Relaxed structures: Fd-3m MgCu2(100) on P63/mmc Ti2AlN(0001)

5 cells of MgCu2(100) on 15 of Ti2AlN(0001), with [031] along [7-5-20]; the film is strained by −0.4% and −4.1% in the plane and +2.4% along its normal. The learned potential PET-MAD placed the film on the substrate, for up to three pairs of terminations. DFT then relaxed up to 6 Å on each side of the interface, with the rest of the substrate held and the rest of the film rigid, and the same atoms of each slab alone.

The interface (30 Al, 70 Cu, 35 Mg, 30 N and 60 Ti atoms), relaxed in r2SCAN+rVV10:
225
Lattice="-2.9751 10.3062 0 -10.413 -2.5765 0 0 0 38.4" pbc="T T F"
Al -10.412 -0.862 6.921
Al -7.437 -0.862 6.921
Al -4.462 -0.862 6.921
Al -8.924 1.715 6.921
Al -5.949 1.715 6.921
Al -2.974 1.715 6.921
Al -10.412 4.291 6.921
Al -7.437 4.291 6.921
Al -4.462 4.291 6.921
Al -1.486 4.291 6.921
Al -11.899 6.868 6.921
Al -8.924 6.868 6.921
Al -5.949 6.868 6.921
Al -2.974 6.868 6.921
Al -4.462 9.444 6.921
Ti -8.926 -1.719 9.148
Ti -10.413 0.858 9.148
Ti -7.438 0.858 9.148
Ti -4.463 0.858 9.148
Ti -1.488 0.858 9.148
Ti -11.901 3.434 9.148
Ti -8.926 3.434 9.148
Ti -5.951 3.434 9.148
Ti -2.975 3.434 9.148
Ti -10.413 6.011 9.148
Ti -7.438 6.011 9.148
Ti -4.463 6.011 9.148
Ti -8.926 8.587 9.148
Ti -5.951 8.587 9.148
Ti -2.975 8.588 9.148
N -8.927 0.001 10.32
N -5.951 0.001 10.32
N -2.976 0.001 10.32
N -0.001 0.001 10.32
N -10.414 2.577 10.32
N -7.439 2.577 10.32
N -4.464 2.577 10.32
N -1.489 2.577 10.32
N -11.902 5.154 10.32
N -8.927 5.154 10.32
N -5.951 5.154 10.32
N -2.976 5.154 10.32
N -10.414 7.73 10.32
N -7.439 7.73 10.32
N -4.464 7.73 10.32
Ti -10.414 -0.859 11.481
Ti -7.439 -0.859 11.481
Ti -4.464 -0.859 11.481
Ti -8.926 1.718 11.481
Ti -5.951 1.718 11.481
Ti -2.976 1.718 11.481
Ti -10.414 4.294 11.481
Ti -7.439 4.294 11.481
Ti -4.464 4.294 11.481
Ti -1.489 4.294 11.481
Ti -11.902 6.871 11.481
Ti -8.926 6.871 11.481
Ti -5.951 6.871 11.481
Ti -2.976 6.871 11.481
Ti -4.464 9.447 11.481
Al -8.925 -1.718 13.687
Al -10.413 0.859 13.687
Al -7.438 0.859 13.687
Al -4.463 0.859 13.687
Al -1.488 0.859 13.687
Al -11.901 3.435 13.687
Al -8.925 3.435 13.687
Al -5.95 3.435 13.687
Al -2.975 3.435 13.687
Al -10.413 6.012 13.687
Al -7.438 6.012 13.687
Al -4.463 6.012 13.687
Al -8.925 8.588 13.687
Al -5.95 8.588 13.687
Al -2.975 8.588 13.687
Ti -10.441 -0.851 15.94
Ti -7.428 -0.865 15.927
Ti -4.47 -0.863 15.923
Ti -8.932 1.71 15.916
Ti -5.947 1.702 15.917
Ti -10.409 4.286 15.915
Ti -7.432 4.288 15.898
Ti -4.44 4.283 15.931
Ti -11.894 6.866 15.909
Ti -8.924 6.883 15.921
Ti -5.948 6.873 15.886
Ti -2.958 6.867 15.903
Ti -4.462 9.465 15.914
Ti -2.951 1.731 15.974
Ti -1.498 4.277 15.961
N -5.931 5.148 17.042
N -4.448 7.747 17.029
N -8.935 -0.001 17.075
N -5.961 -0.016 17.09
N -2.953 0.007 17.093
N -0.017 -0.004 17.061
N -10.41 2.579 17.094
N -7.439 2.556 17.05
N -4.445 2.57 17.091
N -8.909 5.146 17.058
N -2.972 5.146 17.108
N -11.879 5.159 17.082
N -10.392 7.728 17.095
N -7.444 7.739 17.078
N -1.492 2.573 17.196
Ti -8.929 -1.729 18.15
Ti -7.463 0.846 18.241
Ti -4.455 0.826 18.202
Ti -11.896 3.448 18.235
Ti -8.897 3.441 18.218
Ti -5.953 3.402 18.173
Ti -10.376 5.988 18.223
Ti -7.386 6.023 18.173
Ti -4.459 6.061 18.181
Ti -5.935 8.58 18.175
Ti -2.958 8.586 18.207
Ti -10.409 0.881 18.252
Ti -1.474 0.807 18.375
Ti -2.982 3.472 18.41
Ti -8.914 8.6 18.351
Cu -5.278 4.651 20.144
Cu -4.582 2.267 20.25
Cu -10.238 4.109 20.185
Cu -6.096 6.98 20.23
Cu -7.938 -1.109 20.278
Cu -6.1 0.441 20.307
Cu -11.682 1.99 20.307
Cu -12.761 7.539 20.268
Cu -4.361 8.679 20.265
Cu -8.1 5.292 20.37
Mg -3.759 -0.579 20.861
Mg -7.241 2.863 20.892
Mg -3.292 6.239 20.872
Mg -10.515 -0.273 20.964
Mg -10.328 6.681 21.084
Cu -2.732 1.909 21.753
Cu -9.739 2.288 21.836
Cu -7.797 7.232 21.945
Cu -1.165 0.019 21.976
Cu -7.995 0.559 22.004
Cu -2.545 8.52 22.044
Cu -6.35 -1.193 22.077
Cu -4.362 3.69 22.127
Cu -6.25 5.421 22.13
Cu -11.394 4.023 22.163
Mg -5.38 1.246 22.827
Mg -5.172 7.872 22.797
Mg -8.981 -1.9 22.885
Mg -1.856 4.231 22.91
Mg -8.791 4.748 22.892
Cu -2.929 0.209 23.672
Cu -9.759 0.686 23.717
Cu -1.126 1.717 23.695
Cu -7.999 2.257 23.707
Cu -7.63 8.909 23.744
Cu -6.18 3.748 23.786
Cu -4.429 5.356 23.781
Cu -11.235 5.825 23.758
Cu -2.652 6.883 23.812
Cu -9.456 7.388 23.756
Mg -7.217 -0.321 24.63
Mg -6.954 6.356 24.636
Mg -3.383 9.449 24.619
Mg -3.648 2.741 24.653
Mg -10.511 3.236 24.673
Cu -9.841 -0.99 25.53
Cu -4.634 0.299 25.531
Cu -6.27 2.102 25.53
Cu -1.064 3.39 25.531
Cu -7.907 3.906 25.531
Cu -2.7 5.194 25.53
Cu -9.543 5.709 25.53
Cu -4.337 6.998 25.531
Cu -11.179 7.513 25.531
Cu -5.973 8.801 25.53
Mg -2.032 0.943 26.38
Mg -8.875 1.458 26.38
Mg -5.304 4.55 26.38
Mg -12.147 5.065 26.38
Mg -8.577 8.157 26.38
Cu -8.13 -1.114 27.274
Cu -6.346 0.425 27.276
Cu -4.56 1.978 27.274
Cu -11.403 2.493 27.274
Cu -2.776 3.516 27.276
Cu -9.619 4.032 27.276
Cu -7.833 5.585 27.274
Cu -6.049 7.124 27.276
Cu -12.892 7.639 27.276
Cu -4.263 8.676 27.274
Mg -3.819 -0.603 28.147
Mg -10.662 -0.088 28.147
Mg -7.092 3.004 28.147
Mg -3.522 6.096 28.147
Mg -10.364 6.611 28.147
Cu -6.426 -1.252 29.038
Cu -1.217 0.047 29.034
Cu -8.059 0.562 29.034
Cu -2.856 1.84 29.038
Cu -9.698 2.355 29.038
Cu -4.489 3.654 29.034
Cu -11.332 4.17 29.034
Cu -6.128 5.447 29.038
Cu -7.762 7.261 29.034
Cu -2.558 8.539 29.038
Mg -9.028 -1.891 29.861
Mg -5.458 1.2 29.861
Mg -1.888 4.292 29.861
Mg -8.731 4.808 29.861
Mg -5.161 7.899 29.861
Cu -2.926 0.153 30.794
Cu -9.769 0.668 30.794
Cu -1.14 1.735 30.791
Cu -7.983 2.251 30.791
Cu -6.199 3.76 30.794
Cu -4.413 5.342 30.791
Cu -11.256 5.858 30.791
Cu -2.629 6.852 30.794
Cu -9.472 7.367 30.794
Cu -7.686 8.95 30.791
Mg -7.247 -0.349 31.582
Mg -3.676 2.743 31.582
Mg -10.519 3.259 31.582
Mg -6.949 6.35 31.582
Mg -3.379 9.442 31.582

The strained slab of Fd-3m MgCu2(100) alone (70 Cu and 35 Mg atoms), relaxed in r2SCAN+rVV10:
105
Lattice="-2.9751 10.3062 0 -10.413 -2.5765 0 0 0 25.6" pbc="T T F"
Cu -8.139 -1.137 7.152
Cu -6.31 0.432 7.153
Cu -4.569 1.955 7.152
Cu -11.412 2.47 7.152
Cu -2.74 3.523 7.153
Cu -9.583 4.039 7.153
Cu -7.842 5.562 7.152
Cu -6.013 7.131 7.153
Cu -12.855 7.646 7.153
Cu -4.271 8.654 7.152
Mg -3.803 -0.611 7.738
Mg -10.646 -0.095 7.738
Mg -7.076 2.996 7.738
Mg -3.506 6.088 7.738
Mg -10.349 6.604 7.738
Cu -6.404 -1.269 8.815
Cu -1.202 0.047 8.815
Cu -8.045 0.562 8.815
Cu -2.834 1.823 8.815
Cu -9.677 2.338 8.815
Cu -4.475 3.654 8.815
Cu -11.318 4.17 8.815
Cu -6.107 5.43 8.815
Cu -7.748 7.261 8.815
Cu -2.537 8.522 8.815
Mg -9.01 -1.899 9.671
Mg -5.44 1.193 9.671
Mg -1.87 4.285 9.672
Mg -8.712 4.8 9.671
Mg -5.142 7.892 9.672
Cu -2.918 0.162 10.572
Cu -9.76 0.677 10.572
Cu -1.119 1.708 10.573
Cu -7.962 2.223 10.573
Cu -6.19 3.769 10.572
Cu -4.392 5.315 10.573
Cu -11.234 5.83 10.573
Cu -2.62 6.861 10.572
Cu -9.463 7.376 10.572
Cu -7.664 8.922 10.573
Mg -7.224 -0.354 11.451
Mg -3.654 2.738 11.451
Mg -10.497 3.254 11.451
Mg -6.927 6.345 11.451
Mg -3.357 9.437 11.451
Cu -9.827 -0.998 12.356
Cu -4.621 0.29 12.358
Cu -6.257 2.094 12.356
Cu -1.05 3.382 12.358
Cu -7.893 3.897 12.358
Cu -2.687 5.186 12.356
Cu -9.53 5.701 12.356
Cu -4.323 6.989 12.358
Cu -11.166 7.505 12.358
Cu -5.96 8.793 12.356
Mg -2.018 0.934 13.207
Mg -8.861 1.45 13.207
Mg -5.291 4.542 13.207
Mg -12.134 5.057 13.207
Mg -8.564 8.149 13.207
Cu -8.117 -1.123 14.101
Cu -6.333 0.416 14.102
Cu -4.547 1.969 14.101
Cu -11.39 2.485 14.101
Cu -2.763 3.508 14.102
Cu -9.606 4.024 14.102
Cu -7.819 5.576 14.101
Cu -6.035 7.115 14.102
Cu -12.878 7.631 14.102
Cu -4.249 8.668 14.101
Mg -3.806 -0.612 14.974
Mg -10.649 -0.096 14.974
Mg -7.078 2.996 14.974
Mg -3.508 6.088 14.974
Mg -10.351 6.603 14.974
Cu -6.413 -1.26 15.865
Cu -1.203 0.039 15.86
Cu -8.046 0.554 15.86
Cu -2.842 1.832 15.865
Cu -9.685 2.347 15.865
Cu -4.476 3.646 15.86
Cu -11.319 4.161 15.86
Cu -6.115 5.439 15.865
Cu -7.749 7.253 15.86
Cu -2.545 8.531 15.865
Mg -9.015 -1.9 16.688
Mg -5.445 1.192 16.688
Mg -1.875 4.284 16.688
Mg -8.718 4.799 16.688
Mg -5.147 7.891 16.688
Cu -2.913 0.145 17.621
Cu -9.756 0.66 17.621
Cu -1.127 1.727 17.618
Cu -7.97 2.242 17.618
Cu -6.186 3.752 17.621
Cu -4.4 5.334 17.618
Cu -11.242 5.849 17.618
Cu -2.615 6.844 17.621
Cu -9.458 7.359 17.621
Cu -7.672 8.941 17.618
Mg -7.233 -0.357 18.408
Mg -3.663 2.735 18.408
Mg -10.506 3.25 18.408
Mg -6.936 6.342 18.408
Mg -3.366 9.434 18.408

The interface (30 Al, 70 Cu, 35 Mg, 30 N and 60 Ti atoms), relaxed in r2SCAN+rVV10:
225
Lattice="-2.9751 10.3062 0 -10.413 -2.5765 0 0 0 38.4" pbc="T T F"
Al -10.412 -0.862 7.054
Al -7.437 -0.862 7.054
Al -4.462 -0.862 7.054
Al -8.924 1.715 7.054
Al -5.949 1.715 7.054
Al -2.974 1.715 7.054
Al -10.412 4.291 7.054
Al -7.437 4.291 7.054
Al -4.462 4.291 7.054
Al -1.486 4.291 7.054
Al -11.899 6.868 7.054
Al -8.924 6.868 7.054
Al -5.949 6.868 7.054
Al -2.974 6.868 7.054
Al -4.462 9.444 7.054
Ti -8.926 -1.719 9.281
Ti -10.413 0.858 9.281
Ti -7.438 0.858 9.281
Ti -4.463 0.858 9.281
Ti -1.488 0.858 9.281
Ti -11.901 3.434 9.281
Ti -8.926 3.434 9.281
Ti -5.951 3.434 9.281
Ti -2.975 3.434 9.281
Ti -10.413 6.011 9.281
Ti -7.438 6.011 9.281
Ti -4.463 6.011 9.281
Ti -8.926 8.587 9.281
Ti -5.951 8.587 9.281
Ti -2.975 8.588 9.281
N -8.927 0.001 10.453
N -5.951 0.001 10.453
N -2.976 0.001 10.453
N -0.001 0.001 10.453
N -10.414 2.577 10.453
N -7.439 2.577 10.453
N -4.464 2.577 10.453
N -1.489 2.577 10.453
N -11.902 5.154 10.453
N -8.927 5.154 10.453
N -5.951 5.154 10.453
N -2.976 5.154 10.453
N -10.414 7.73 10.453
N -7.439 7.73 10.453
N -4.464 7.73 10.453
Ti -10.414 -0.859 11.614
Ti -7.439 -0.859 11.614
Ti -4.464 -0.859 11.614
Ti -8.926 1.718 11.614
Ti -5.951 1.718 11.614
Ti -2.976 1.718 11.614
Ti -10.414 4.294 11.614
Ti -7.439 4.294 11.614
Ti -4.464 4.294 11.614
Ti -1.489 4.294 11.614
Ti -11.902 6.871 11.614
Ti -8.926 6.871 11.614
Ti -5.951 6.871 11.614
Ti -2.976 6.871 11.614
Ti -4.464 9.447 11.614
Al -8.925 -1.718 13.821
Al -10.413 0.859 13.821
Al -7.438 0.859 13.821
Al -4.463 0.859 13.821
Al -1.488 0.859 13.821
Al -11.901 3.435 13.821
Al -8.925 3.435 13.821
Al -5.95 3.435 13.821
Al -2.975 3.435 13.821
Al -10.413 6.012 13.821
Al -7.438 6.012 13.821
Al -4.463 6.012 13.821
Al -8.925 8.588 13.821
Al -5.95 8.588 13.821
Al -2.975 8.588 13.821
Ti -10.413 4.283 16.043
Ti -4.47 4.278 16.019
Ti -1.461 4.289 16.042
Ti -2.967 6.889 16.03
Ti -10.402 -0.855 16.066
Ti -7.426 -0.865 16.062
Ti -4.454 -0.865 16.084
Ti -8.922 1.717 16.061
Ti -5.943 1.713 16.063
Ti -2.97 1.699 16.053
Ti -7.422 4.289 16.059
Ti -11.91 6.864 16.056
Ti -8.912 6.868 16.056
Ti -5.96 6.875 16.056
Ti -4.468 9.435 16.081
N -2.946 5.147 17.142
N -8.925 0.008 17.237
N -5.923 -0.022 17.246
N -10.399 2.58 17.237
N -7.434 2.583 17.225
N -4.462 2.585 17.21
N -1.466 2.576 17.201
N -11.911 5.148 17.214
N -5.939 5.141 17.208
N -8.907 5.15 17.195
N -10.417 7.71 17.209
N -4.461 7.739 17.235
N -2.973 10.289 17.232
N -2.976 -0.017 17.272
N -7.438 7.708 17.251
Ti -4.403 5.99 18.21
Ti -7.403 0.849 18.334
Ti -1.471 0.843 18.35
Ti -2.971 3.465 18.283
Ti -10.406 5.963 18.298
Ti -8.922 -1.712 18.358
Ti -10.403 0.88 18.437
Ti -4.443 0.916 18.39
Ti -11.899 3.433 18.365
Ti -5.951 3.424 18.422
Ti -8.916 3.479 18.365
Ti -7.417 5.978 18.416
Ti -8.958 8.521 18.4
Ti -5.972 8.551 18.437
Ti -2.974 8.583 18.447
Cu -7.378 -0.525 20.503
Mg -1.817 2.475 20.53
Mg -4.805 -0.695 20.575
Cu -5.96 1.67 20.606
Mg -8.561 1.854 20.587
Cu -10.778 3.994 20.602
Cu -2.446 5.059 20.6
Cu -9.105 5.69 20.627
Mg -11.499 6.995 20.557
Cu -9.739 -0.635 20.653
Cu -0.617 -0.083 20.671
Cu -4.297 3.429 20.68
Mg -5.041 5.997 20.671
Cu -7.259 7.174 20.776
Cu -5.313 8.711 20.957
Mg -7.033 4.173 21.163
Mg -2.859 7.589 21.615
Mg -3.349 0.927 22.098
Mg -10.661 1.588 22.06
Mg -9.561 7.983 22.142
Cu -9.244 3.806 22.623
Cu -5.957 0.244 22.701
Cu -0.757 1.552 22.726
Cu -10.762 5.646 22.697
Cu -7.502 2.04 22.818
Cu -2.543 3.364 22.815
Cu -3.945 5.189 22.761
Cu -5.581 7.034 22.837
Cu -12.496 7.54 22.775
Cu -7.14 8.752 22.859
Mg -8.575 -0.342 23.346
Mg -5.102 2.832 23.423
Mg -8.024 6.105 23.463
Mg -4.553 9.395 23.585
Mg -11.898 3.357 23.689
Cu -5.979 -1.407 24.545
Cu -4.236 0.17 24.542
Cu -11.104 0.676 24.53
Cu -2.429 1.675 24.544
Cu -9.302 2.204 24.481
Cu -7.505 3.734 24.526
Cu -5.674 5.284 24.529
Cu -12.519 5.824 24.5
Cu -3.904 6.844 24.537
Cu -10.74 7.354 24.506
Mg -6.753 1.151 25.349
Mg -10.282 -1.88 25.365
Mg -3.201 4.237 25.391
Mg -9.984 4.803 25.356
Mg -6.451 7.869 25.4
Cu -7.708 -1.271 26.288
Cu -2.501 0.017 26.286
Cu -9.344 0.533 26.286
Cu -4.138 1.821 26.288
Cu -10.98 2.336 26.288
Cu -5.774 3.624 26.286
Cu -7.41 5.428 26.288
Cu -2.204 6.716 26.286
Cu -9.046 7.232 26.286
Cu -3.84 8.52 26.288
Mg -5.105 -0.628 27.136
Mg -1.535 2.464 27.136
Mg -8.378 2.98 27.136
Mg -4.808 6.071 27.136
Mg -11.651 6.587 27.136
Cu -9.419 -1.138 28.037
Cu -0.792 -0.112 28.038
Cu -7.634 0.403 28.038
Cu -5.849 1.954 28.037
Cu -4.064 3.495 28.038
Cu -10.907 4.01 28.038
Cu -2.279 5.046 28.037
Cu -9.122 5.561 28.037
Cu -7.337 7.102 28.038
Cu -5.551 8.653 28.037
Mg -3.321 0.919 28.915
Mg -10.163 1.434 28.915
Mg -6.593 4.526 28.915
Mg -3.023 7.618 28.915
Mg -9.866 8.133 28.915
Cu -5.926 0.283 29.777
Cu -0.717 1.558 29.778
Cu -7.56 2.074 29.778
Cu -2.356 3.374 29.777
Cu -9.198 3.89 29.777
Cu -3.99 5.166 29.778
Cu -10.833 5.681 29.778
Cu -5.628 6.981 29.777
Cu -12.471 7.497 29.777
Cu -7.262 8.773 29.778
Mg -8.53 -0.366 30.781
Mg -4.959 2.725 30.781
Mg -11.802 3.241 30.781
Mg -8.232 6.333 30.781
Mg -4.662 9.425 30.781
Cu -6.016 -1.414 31.443
Cu -4.193 0.169 31.442
Cu -11.035 0.685 31.442
Cu -2.446 1.677 31.443
Cu -9.289 2.193 31.443
Cu -7.465 3.776 31.442
Cu -5.719 5.285 31.443
Cu -12.562 5.8 31.443
Cu -3.895 6.868 31.442
Cu -10.738 7.384 31.442

The strained slab of Fd-3m MgCu2(100) alone (70 Cu and 35 Mg atoms), relaxed in r2SCAN+rVV10:
105
Lattice="-2.9751 10.3062 0 -10.413 -2.5765 0 0 0 25.6" pbc="T T F"
Mg -5.09 -0.655 7.129
Mg -1.519 2.435 7.13
Mg -8.363 2.951 7.129
Mg -4.792 6.044 7.129
Mg -11.636 6.558 7.129
Cu -9.402 -1.146 7.939
Cu -0.776 -0.166 7.939
Cu -7.619 0.349 7.938
Cu -5.833 1.947 7.939
Cu -4.049 3.441 7.938
Cu -10.892 3.957 7.938
Cu -2.262 5.038 7.939
Cu -9.105 5.553 7.939
Cu -7.322 7.049 7.938
Cu -5.535 8.646 7.938
Mg -3.304 0.889 8.865
Mg -10.147 1.404 8.864
Mg -6.577 4.497 8.863
Mg -3.006 7.588 8.864
Mg -9.85 8.104 8.863
Cu -5.907 0.248 9.701
Cu -0.702 1.53 9.703
Cu -7.545 2.046 9.701
Cu -2.336 3.34 9.701
Cu -9.179 3.855 9.701
Cu -3.975 5.138 9.701
Cu -10.818 5.653 9.701
Cu -5.609 6.947 9.7
Cu -12.452 7.462 9.701
Cu -7.247 8.745 9.702
Mg -8.51 -0.399 10.59
Mg -4.941 2.693 10.589
Mg -11.783 3.208 10.589
Mg -8.213 6.3 10.589
Mg -4.643 9.391 10.589
Cu -5.981 -1.43 11.476
Cu -4.199 0.117 11.477
Cu -11.042 0.632 11.477
Cu -2.411 1.663 11.477
Cu -9.253 2.177 11.476
Cu -7.471 3.724 11.476
Cu -5.683 5.269 11.476
Cu -12.525 5.784 11.476
Cu -3.902 6.816 11.476
Cu -10.744 7.331 11.477
Mg -10.296 -1.945 12.363
Mg -6.726 1.147 12.364
Mg -3.156 4.239 12.364
Mg -9.998 4.754 12.364
Mg -6.429 7.846 12.364
Cu -7.692 -1.301 13.257
Cu -2.486 -0.013 13.256
Cu -9.329 0.503 13.256
Cu -4.122 1.791 13.257
Cu -10.965 2.306 13.257
Cu -5.759 3.595 13.256
Cu -7.395 5.398 13.257
Cu -2.189 6.686 13.256
Cu -9.031 7.202 13.256
Cu -3.825 8.49 13.257
Mg -5.09 -0.658 14.105
Mg -1.52 2.434 14.105
Mg -8.363 2.95 14.105
Mg -4.793 6.041 14.105
Mg -11.636 6.557 14.105
Cu -9.404 -1.167 15.006
Cu -0.776 -0.142 15.007
Cu -7.619 0.373 15.007
Cu -5.834 1.924 15.006
Cu -4.049 3.465 15.007
Cu -10.892 3.98 15.007
Cu -2.264 5.016 15.006
Cu -9.107 5.531 15.006
Cu -7.322 7.072 15.007
Cu -5.536 8.623 15.006
Mg -3.305 0.889 15.884
Mg -10.148 1.405 15.884
Mg -6.578 4.496 15.884
Mg -3.008 7.588 15.884
Mg -9.851 8.104 15.884
Cu -5.911 0.253 16.746
Cu -0.702 1.529 16.747
Cu -7.545 2.044 16.747
Cu -2.34 3.344 16.746
Cu -9.183 3.86 16.746
Cu -3.975 5.136 16.747
Cu -10.817 5.651 16.747
Cu -5.613 6.952 16.746
Cu -12.456 7.467 16.746
Cu -7.247 8.743 16.747
Mg -8.514 -0.396 17.75
Mg -4.944 2.696 17.75
Mg -11.787 3.211 17.75
Mg -8.217 6.303 17.75
Mg -4.647 9.395 17.75
Cu -6.001 -1.444 18.412
Cu -4.177 0.139 18.411
Cu -11.02 0.655 18.411
Cu -2.431 1.648 18.412
Cu -9.274 2.163 18.412
Cu -7.45 3.747 18.411
Cu -5.704 5.255 18.412
Cu -12.547 5.77 18.412
Cu -3.88 6.838 18.411
Cu -10.723 7.354 18.411

The interface (30 Al, 70 Cu, 35 Mg, 30 N and 60 Ti atoms), relaxed in r2SCAN+rVV10:
225
Lattice="-2.9751 10.3062 0 -10.413 -2.5765 0 0 0 38.4" pbc="T T F"
Ti -10.412 -0.863 7.007
Ti -7.437 -0.863 7.007
Ti -4.462 -0.863 7.007
Ti -8.925 1.714 7.007
Ti -5.95 1.714 7.007
Ti -2.974 1.714 7.007
Ti -10.412 4.29 7.007
Ti -7.437 4.29 7.007
Ti -4.462 4.29 7.007
Ti -1.487 4.29 7.007
Ti -11.9 6.867 7.007
Ti -8.925 6.867 7.007
Ti -5.95 6.867 7.007
Ti -2.974 6.867 7.007
Ti -4.462 9.443 7.007
N -8.925 0.001 8.164
N -5.95 0.001 8.164
N -2.975 0.001 8.164
N 0 0.001 8.164
N -10.413 2.577 8.164
N -7.438 2.577 8.164
N -4.463 2.577 8.164
N -1.488 2.577 8.164
N -11.9 5.154 8.164
N -8.925 5.154 8.164
N -5.95 5.154 8.164
N -2.975 5.154 8.164
N -10.413 7.73 8.164
N -7.438 7.73 8.164
N -4.463 7.73 8.164
Ti -8.924 -1.719 9.317
Ti -10.412 0.857 9.317
Ti -7.437 0.857 9.317
Ti -4.461 0.857 9.317
Ti -1.486 0.857 9.317
Ti -11.899 3.434 9.317
Ti -8.924 3.434 9.317
Ti -5.949 3.434 9.317
Ti -2.974 3.434 9.317
Ti -10.412 6.01 9.317
Ti -7.436 6.01 9.317
Ti -4.461 6.01 9.317
Ti -8.924 8.587 9.317
Ti -5.949 8.587 9.317
Ti -2.974 8.587 9.317
Al -10.413 -0.859 11.538
Al -7.438 -0.859 11.538
Al -4.463 -0.859 11.538
Al -8.925 1.718 11.538
Al -5.95 1.718 11.538
Al -2.975 1.718 11.538
Al -10.413 4.294 11.538
Al -7.438 4.294 11.538
Al -4.463 4.294 11.538
Al -1.488 4.294 11.538
Al -11.901 6.871 11.538
Al -8.925 6.871 11.538
Al -5.95 6.871 11.538
Al -2.975 6.871 11.538
Al -4.463 9.447 11.538
Ti -11.886 3.428 13.739
Ti -8.927 3.432 13.741
Ti -5.945 3.424 13.733
Ti -2.962 3.424 13.741
Ti -10.408 6.02 13.75
Ti -7.437 6.023 13.739
Ti -4.454 6.005 13.727
Ti -2.971 8.588 13.741
Ti -8.918 -1.712 13.778
Ti -10.402 0.843 13.766
Ti -7.432 0.839 13.778
Ti -4.471 0.839 13.771
Ti -1.481 0.852 13.76
Ti -8.921 8.597 13.791
Ti -5.956 8.585 13.758
N -2.981 -0.007 14.931
N -10.414 2.578 14.92
N -7.439 2.575 14.903
N -4.471 2.567 14.903
N -1.483 2.566 14.934
N -5.942 5.149 14.884
N -2.961 5.138 14.895
N -11.899 5.159 14.901
N -8.932 5.155 14.904
N -4.461 7.716 14.902
N -2.979 10.3 14.932
N -8.926 -0.009 14.969
N -5.951 -0.004 14.989
N -10.409 7.748 14.954
N -7.439 7.737 14.952
Ti -7.437 4.3 16.024
Ti -2.964 6.854 16.033
Ti -10.429 -0.878 16.145
Ti -8.924 1.74 16.078
Ti -2.996 1.718 16.06
Ti -5.973 1.751 16.114
Ti -10.433 4.315 16.091
Ti -4.449 4.285 16.051
Ti -1.488 4.285 16.092
Ti -5.948 6.843 16.068
Ti -11.901 6.871 16.081
Ti -8.929 6.861 16.097
Ti -4.477 9.423 16.074
Ti -7.451 -0.854 16.179
Ti -4.439 -0.845 16.177
Al -8.963 3.601 18.186
Al -4.313 5.903 18.195
Al -3.01 8.519 18.174
Al -1.732 0.725 18.288
Al -10.235 0.795 18.283
Al -2.955 3.414 18.306
Al -5.908 3.632 18.257
Al -7.43 5.94 18.25
Al -9.179 -1.872 18.427
Al -4.622 1.153 18.371
Al -11.825 3.392 18.353
Al -10.455 6.062 18.393
Al -5.739 8.249 18.441
Al -8.776 8.385 18.356
Al -7.453 1.239 18.481
Cu -3.796 -0.471 19.873
Cu -6.216 -0.291 20.032
Cu -1.244 3.952 20.081
Cu -7.53 4.168 20.104
Cu -5.764 5.796 20.137
Cu -2.779 1.856 20.223
Cu -9.437 2.409 20.2
Cu -12.278 6.341 20.184
Cu -3.727 7.287 20.165
Cu -10.494 7.961 20.213
Mg -8.203 6.831 20.949
Mg -4.385 9.855 20.918
Mg -8.681 0.026 20.951
Mg -4.999 3.192 20.962
Mg -11.762 3.801 21.155
Cu -0.822 2.045 21.829
Cu -5.609 7.554 21.808
Cu -9.413 -2.306 21.941
Cu -7.59 2.468 21.86
Cu -9.179 4.271 21.922
Cu -2.533 3.729 22.002
Cu -4.043 5.683 21.958
Cu -10.715 6.211 21.977
Cu -4.378 -1.052 22.052
Cu -5.848 0.78 22.05
Mg -6.612 5.002 22.724
Mg -6.885 -1.656 22.814
Mg -3.32 1.318 22.831
Mg -10.234 1.862 22.78
Mg -2.992 8.115 22.807
Cu -0.79 0.363 23.64
Cu -9.463 -0.631 23.654
Cu -7.669 0.888 23.678
Cu -5.894 2.458 23.699
Cu -4.134 3.995 23.72
Cu -10.905 4.48 23.69
Cu -2.29 5.499 23.67
Cu -9.079 5.997 23.683
Cu -7.312 7.546 23.689
Cu -5.529 9.096 23.677
Mg -8.395 3.446 24.546
Mg -4.82 6.545 24.549
Mg -5.122 -0.155 24.612
Mg -1.566 2.926 24.577
Mg -11.646 7.073 24.569
Cu -7.723 -0.8 25.471
Cu -2.516 0.488 25.472
Cu -9.359 1.003 25.472
Cu -4.153 2.292 25.471
Cu -10.995 2.807 25.471
Cu -5.789 4.095 25.472
Cu -7.425 5.899 25.471
Cu -2.219 7.187 25.472
Cu -9.062 7.702 25.472
Cu -3.855 8.991 25.471
Mg -10.327 -1.444 26.321
Mg -6.757 1.647 26.321
Mg -3.187 4.739 26.321
Mg -10.03 5.255 26.321
Mg -6.459 8.346 26.321
Cu -6.012 -0.925 27.215
Cu -4.229 0.614 27.217
Cu -11.071 1.129 27.217
Cu -2.442 2.167 27.215
Cu -9.285 2.682 27.215
Cu -7.501 4.221 27.217
Cu -5.715 5.774 27.215
Cu -12.558 6.29 27.215
Cu -3.931 7.313 27.217
Cu -10.774 7.828 27.217
Mg -1.701 -0.414 28.088
Mg -8.544 0.101 28.088
Mg -4.974 3.193 28.088
Mg -11.817 3.709 28.088
Mg -8.247 6.8 28.088
Cu -9.512 -2.34 28.975
Cu -4.308 -1.062 28.979
Cu -5.942 0.752 28.975
Cu -0.738 2.029 28.979
Cu -7.581 2.545 28.979
Cu -2.372 3.844 28.975
Cu -9.214 4.359 28.975
Cu -4.011 5.636 28.979
Cu -10.853 6.152 28.979
Cu -5.644 7.451 28.975
Mg -6.911 -1.702 29.802
Mg -3.34 1.39 29.802
Mg -10.183 1.905 29.802
Mg -6.613 4.997 29.802
Mg -3.043 8.089 29.802
Cu -9.435 -0.652 30.732
Cu -0.808 0.342 30.735
Cu -7.651 0.858 30.735
Cu -5.865 2.44 30.732
Cu -4.081 3.95 30.735
Cu -10.924 4.465 30.735
Cu -2.295 5.532 30.732
Cu -9.138 6.047 30.732
Cu -7.354 7.557 30.735
Cu -5.568 9.139 30.732
Mg -5.129 -0.159 31.523
Mg -1.559 2.933 31.523
Mg -8.402 3.448 31.523
Mg -4.831 6.54 31.523
Mg -11.674 7.055 31.523
